Relaxed structures from a DFT study of the reaction Si-O + HCl → Si-Cl + H-O of one molecule with one Si-O bond in amorphous Si2N2O

They can include metastable forms, forms that only their symmetry keeps from distorting, and reference structures, such as a clean host or a free molecule. Many lattices were held, and may come from another functional. Learned potentials proposed many of the starting structures, and made any amorphous part.

A cell of the film with the gas or its products, at a minimum along the reaction's path (1 Cl, 1 H, 44 N, 22 O and 44 Si atoms), relaxed in r2SCAN+rVV10:
112
Lattice="11.0211 -0.1372 0.0608 -0.1372 10.9211 0.0347 0.0607 0.0347 10.7902" pbc="T T T"
H 6.587 8.23 0.143
N 10.369 7.363 0.235
Si 1.74 1.779 0.311
Si 2.317 8.025 0.408
N 6.639 2.119 0.459
Si 9.232 6.161 0.733
N 2.984 0.74 0.928
Si 5.639 3.496 0.908
N 9.749 4.451 0.927
N 3.075 6.53 0.944
O 5.81 6.959 0.851
Si 6.273 0.559 1.165
O 9.932 9.889 1.225
O 1.203 2.908 1.323
Si 10.686 8.481 1.466
N 1.389 8.776 1.581
Si 0.009 3.871 1.818
O 7.578 0.088 2.024
N 4.528 2.757 2.047
N 8.267 6.754 2.123
N 6.041 4.723 2.181
O 0.908 5.171 2.238
Si 6.571 6.371 2.2
O 5.138 0.158 2.263
Si 3.889 1.206 2.321
Si 2.388 5.841 2.416
O 0.732 0.704 2.832
N 10.546 7.869 3.028
N 10.216 2.822 3.126
Si 4.786 4.028 3.157
O 3.44 4.889 3.169
Si 1.22 8.377 3.249
O 6.023 7.16 3.538
Si 7.583 0.053 3.666
N 2.051 6.958 3.699
Si 9.257 6.996 3.656
Si 10.573 1.258 3.852
N 3.419 0.887 3.958
O 7.701 3.294 3.996
O 9.389 5.399 3.969
Si 1.764 0.445 4.115
Si 9.214 3.798 4.099
N 9.231 0.181 4.242
N 1.503 9.644 4.33
N 6.336 1.033 4.395
N 7.26 9.418 4.465
O 5.212 3.551 4.646
Si 5.99 8.294 4.727
Si 4.839 0.233 4.887
Si 6.559 2.655 4.939
N 4.631 9.387 4.934
N 0.719 1.431 5.112
Si 1.845 6.43 5.346
N 9.172 7.866 5.259
Si 8.751 9.59 5.287
O 9.72 3.503 5.594
O 2.632 5.069 5.746
N 0.191 6.271 5.911
Si 1.61 9.28 5.974
N 5.482 7.356 6.201
N 2.48 7.803 6.182
Si 4.106 8.354 6.24
Si 10.348 7.534 6.519
O 2.34 10.608 6.548
N 4.903 0.658 6.587
N 6.931 2.73 6.605
Si 10.369 4.672 6.551
Si 0.834 2.112 6.68
N 0.126 9.201 6.702
O 8.842 10.083 6.857
N 0.63 3.845 7.034
Si 2.328 4.11 7.05
N 2.512 2.368 7.154
N 8.836 5.082 7.335
Si 5.893 1.693 7.53
Si 7.489 4.011 7.645
Si 3.63 10.708 7.552
Si 10.261 10.249 7.702
N 10.827 1.043 7.768
Si 5.877 6.714 7.79
N 4.069 9.113 7.775
N 6.085 5.022 7.876
O 7.363 7.313 8.062
O 3.288 4.738 8.215
N 10.095 7.199 8.2
N 4.855 2.653 8.514
Si 8.644 6.407 8.472
O 6.841 0.908 8.588
Si 3.251 2.085 8.672
Si 4.802 4.319 8.776
N 3.397 0.419 9.021
N 4.633 6.927 9.134
Si 3.457 8.221 9.066
N 7.961 3.292 9.169
Si 10.521 1.753 9.329
N 10.397 9.609 9.307
Si -0.016 8.098 9.39
O 10.519 3.363 9.479
N 1.723 7.883 9.529
Si 7.594 1.751 9.767
O 2.482 2.744 9.928
N 8.561 5.737 10.028
N 9.102 0.989 10.054
Si 9.191 4.125 10.108
Cl 7.549 9.019 10.337
N 0.493 1.055 10.402
N 5.015 4.584 10.485
N 3.635 9.038 10.593
Si 3.799 10.72 10.588
Si 10.093 10.702 10.617
O 5.427 10.877 10.709
Si 4.646 6.25 10.797

A cell of the film after the reaction (1 Cl, 1 H, 44 N, 22 O and 44 Si atoms), relaxed in r2SCAN+rVV10:
112
Lattice="11.0211 -0.1372 0.0608 -0.1372 10.9211 0.0347 0.0607 0.0347 10.7902" pbc="T T T"
N 10.338 7.364 0.173
Si 1.766 1.768 0.253
Si 2.269 8.09 0.345
N 6.613 2.153 0.375
Cl 6.089 7.434 0.454
Si 9.255 6.109 0.648
N 3.06 0.766 0.837
N 9.772 4.402 0.829
Si 5.646 3.553 0.861
N 3.089 6.598 0.9
Si 6.313 0.582 1.092
O 9.81 9.856 1.164
O 1.254 2.912 1.266
Si 10.589 8.457 1.441
N 1.308 8.77 1.539
Si 0.032 3.863 1.735
O 7.616 0.1 1.936
N 4.55 2.806 1.997
N 8.35 6.68 1.998
N 5.98 4.855 2.149
O 0.906 5.2 2.093
O 5.175 0.198 2.183
Si 3.922 1.234 2.258
Si 2.353 5.872 2.358
Si 6.757 6.359 2.504
H 4.722 7.894 2.688
O 0.783 0.724 2.772
N 10.433 7.892 3.014
N 10.263 2.846 3.074
Si 4.753 4.072 3.115
O 3.391 4.904 3.117
O 5.481 7.497 3.148
Si 1.105 8.382 3.219
Si 7.645 0.069 3.59
N 2.006 6.978 3.637
Si 9.09 6.999 3.709
Si 10.622 1.286 3.789
N 3.46 0.874 3.885
O 7.73 3.376 3.916
O 9.536 5.416 3.925
Si 9.268 3.838 4.048
Si 1.799 0.444 4.068
O 7.308 6.79 4.121
N 9.282 0.223 4.167
N 6.393 1.064 4.302
N 1.474 9.648 4.292
N 7.351 9.429 4.373
O 5.231 3.578 4.579
Si 6.165 8.191 4.657
Si 4.913 0.227 4.809
Si 6.599 2.69 4.847
N 4.761 9.397 4.875
N 0.755 1.443 5.057
Si 8.833 9.63 5.23
Si 1.875 6.455 5.302
N 9.309 7.961 5.296
O 9.733 3.51 5.553
O 2.675 5.092 5.686
N 0.253 6.301 5.927
Si 1.666 9.298 5.933
N 5.521 7.341 6.128
N 2.555 7.827 6.101
Si 4.183 8.389 6.147
O 2.424 10.642 6.436
N 4.962 0.688 6.5
N 6.956 2.763 6.519
Si 10.392 4.702 6.489
Si 10.427 7.582 6.523
Si 0.867 2.124 6.622
N 0.254 9.211 6.788
O 8.932 10.176 6.784
N 0.654 3.856 6.957
Si 2.348 4.119 6.972
N 2.55 2.382 7.071
N 8.835 5.131 7.245
Si 5.931 1.721 7.446
Si 3.698 10.734 7.462
Si 7.514 4.039 7.558
N 10.91 1.046 7.749
Si 5.871 6.734 7.727
N 4.108 9.134 7.702
Si 10.316 10.27 7.676
N 6.107 5.046 7.817
O 3.295 4.716 8.163
N 10.082 7.222 8.169
O 7.319 7.371 8.153
N 4.89 2.67 8.445
Si 8.633 6.429 8.412
O 6.858 0.921 8.515
Si 3.281 2.101 8.592
Si 4.823 4.33 8.69
N 3.477 0.441 8.939
N 4.512 6.905 8.977
Si 3.395 8.251 8.959
N 7.989 3.297 9.069
Si 10.556 1.743 9.291
N 10.332 9.622 9.286
O 10.556 3.352 9.385
Si 10.97 7.986 9.414
N 1.689 7.908 9.473
Si 7.603 1.776 9.686
O 2.467 2.724 9.838
N 8.593 5.707 9.94
N 9.101 1.014 10.01
Si 9.227 4.11 10.009
N 0.486 1.039 10.404
N 5.011 4.621 10.418
N 3.595 9.071 10.499
Si 3.881 10.732 10.5
Si 4.524 6.255 10.625
Si 10.061 10.71 10.591
O 5.542 10.776 10.651
